Relaxed structures: Fm-3m PtIn2(111) on Pm-3m LaMg(110)

5 cells of PtIn2(111) on 4 of LaMg(110), with [1-21] along [001]; the film is strained by +1.3% and −0.7% in the plane and −0.2% along its normal. The learned potential PET-MAD placed the film on the substrate, for up to three pairs of terminations. DFT then relaxed up to 6 Å on each side of the interface, with the rest of the substrate held and the rest of the film rigid, and the same atoms of each slab alone.

The interface (40 In, 20 La, 20 Mg and 20 Pt atoms), relaxed in r2SCAN+rVV10:
100
Lattice="-7.9269 0 0 -3.9634 -11.2103 0 0 0 40.32" pbc="T T F"
La -7.928 -5.614 7.347
La -3.965 -5.614 7.347
La -7.928 -0.008 7.347
La -3.965 -0.008 7.347
Mg -9.91 -8.416 7.354
Mg -5.946 -8.416 7.354
Mg -5.946 -2.811 7.354
Mg -1.983 -2.811 7.354
Mg -9.905 -11.208 10.031
Mg -5.942 -11.208 10.031
Mg -9.905 -5.603 10.031
Mg -5.942 -5.603 10.031
La -7.928 -8.406 10.063
La -3.965 -8.406 10.063
La -7.928 -2.801 10.063
La -3.965 -2.801 10.063
Mg -9.909 -8.408 12.845
Mg -5.945 -8.408 12.845
La -7.927 -5.605 12.845
La -3.964 -5.605 12.845
Mg -5.945 -2.803 12.845
Mg -1.982 -2.803 12.845
La -3.963 0 12.845
La 0 0 12.845
Mg -9.92 -11.178 15.359
La -7.869 -8.299 15.541
La -3.923 -2.854 15.552
La -3.861 -8.448 15.671
La -7.822 -2.726 15.677
Mg -6.109 -11.19 15.81
Mg -9.893 -5.601 15.849
Mg -5.92 -5.563 15.841
La -8.864 -11.209 18.316
Mg -6.338 -8.952 18.424
Mg -2.372 -2.248 18.43
Mg -9.057 -7.731 18.489
Mg -5.085 -3.462 18.499
La -4.136 -6.586 18.635
La -8.085 -4.611 18.627
La -0.146 0 18.6
In -10.695 -8.983 20.456
In -6.812 -6.826 20.464
In -2.843 -4.377 20.462
In -6.735 -2.218 20.465
In -2.76 0 20.58
Pt -5.373 -8.965 21.137
Pt -9.441 -6.662 21.077
Pt -5.474 -4.536 21.073
Pt -1.407 -2.234 21.153
Pt -9.388 -11.204 21.263
In -4.086 -11.202 22.22
In -8.067 -8.945 22.176
In -4.09 -6.714 22.175
In -8.052 -4.492 22.176
In -4.102 -2.263 22.176
In -5.468 -8.974 23.936
In -9.428 -6.732 23.918
In -5.467 -4.502 23.916
In -1.502 -2.254 23.941
In -5.453 -0.013 24.03
Pt -8.091 -8.969 24.915
Pt -4.125 -6.744 24.904
Pt -8.088 -4.495 24.907
Pt -4.131 -2.271 24.914
Pt -0.167 -0.009 24.932
In -10.711 -8.977 25.811
In -6.748 -6.735 25.811
In -2.784 -4.492 25.811
In -6.748 -2.25 25.811
In -2.784 -0.008 25.811
In -8.093 -8.976 27.659
In -4.13 -6.734 27.659
In -8.093 -4.492 27.659
In -4.13 -2.25 27.659
In -0.167 -0.008 27.659
Pt -10.723 -8.976 28.574
Pt -6.759 -6.734 28.574
Pt -2.796 -4.492 28.574
Pt -6.759 -2.25 28.574
Pt -2.796 -0.008 28.574
In -5.423 -8.975 29.48
In -9.386 -6.733 29.48
In -5.423 -4.491 29.48
In -1.459 -2.249 29.48
In -5.423 -0.007 29.48
In -10.729 -8.979 31.328
In -6.766 -6.737 31.328
In -2.802 -4.495 31.328
In -6.766 -2.253 31.328
In -2.802 -0.011 31.328
Pt -5.434 -8.981 32.241
Pt -9.398 -6.738 32.241
Pt -5.434 -4.496 32.241
Pt -1.471 -2.254 32.241
Pt -5.434 -0.012 32.241
In -8.067 -8.979 33.067
In -4.103 -6.737 33.067
In -8.067 -4.495 33.067
In -4.103 -2.252 33.067
In -0.14 -0.01 33.067

The strained slab of Fm-3m PtIn2(111) alone (40 In and 20 Pt atoms), relaxed in r2SCAN+rVV10:
60
Lattice="-7.9269 0 0 -3.9634 -11.2103 0 0 0 25.92" pbc="T T F"
In -10.758 -8.977 6.624
In -6.795 -6.735 6.624
In -2.831 -4.493 6.624
In -6.795 -2.251 6.624
In -2.831 -0.009 6.624
Pt -5.474 -8.978 7.481
Pt -9.437 -6.736 7.481
Pt -5.474 -4.494 7.481
Pt -1.511 -2.252 7.481
Pt -5.474 -0.01 7.481
In -8.098 -8.976 8.358
In -4.135 -6.734 8.358
In -8.098 -4.492 8.358
In -4.135 -2.25 8.358
In -0.171 -0.008 8.358
In -5.472 -8.987 10.225
In -9.436 -6.745 10.225
In -5.472 -4.503 10.225
In -1.509 -2.261 10.225
In -5.472 -0.019 10.225
Pt -8.093 -8.974 11.116
Pt -4.13 -6.732 11.116
Pt -8.093 -4.49 11.116
Pt -4.129 -2.248 11.116
Pt -0.166 -0.006 11.116
In -10.723 -8.969 12.029
In -6.76 -6.727 12.029
In -2.796 -4.485 12.029
In -6.76 -2.243 12.029
In -2.796 -0.001 12.029
In -8.105 -8.969 13.878
In -4.142 -6.727 13.878
In -8.105 -4.485 13.878
In -4.142 -2.243 13.878
In -0.178 0 13.878
Pt -10.735 -8.968 14.792
Pt -6.771 -6.726 14.792
Pt -2.808 -4.484 14.792
Pt -6.771 -2.242 14.792
Pt -2.808 0 14.792
In -5.435 -8.968 15.699
In -9.398 -6.726 15.699
In -5.435 -4.484 15.699
In -1.471 -2.242 15.699
In -5.435 0.001 15.699
In -10.741 -8.971 17.546
In -6.778 -6.729 17.546
In -2.814 -4.487 17.546
In -6.778 -2.245 17.546
In -2.814 -0.003 17.546
Pt -5.447 -8.973 18.459
Pt -9.41 -6.731 18.459
Pt -5.446 -4.489 18.459
Pt -1.483 -2.247 18.459
Pt -5.447 -0.005 18.459
In -8.079 -8.971 19.285
In -4.115 -6.729 19.285
In -8.079 -4.487 19.285
In -4.115 -2.245 19.285
In -0.152 -0.003 19.285
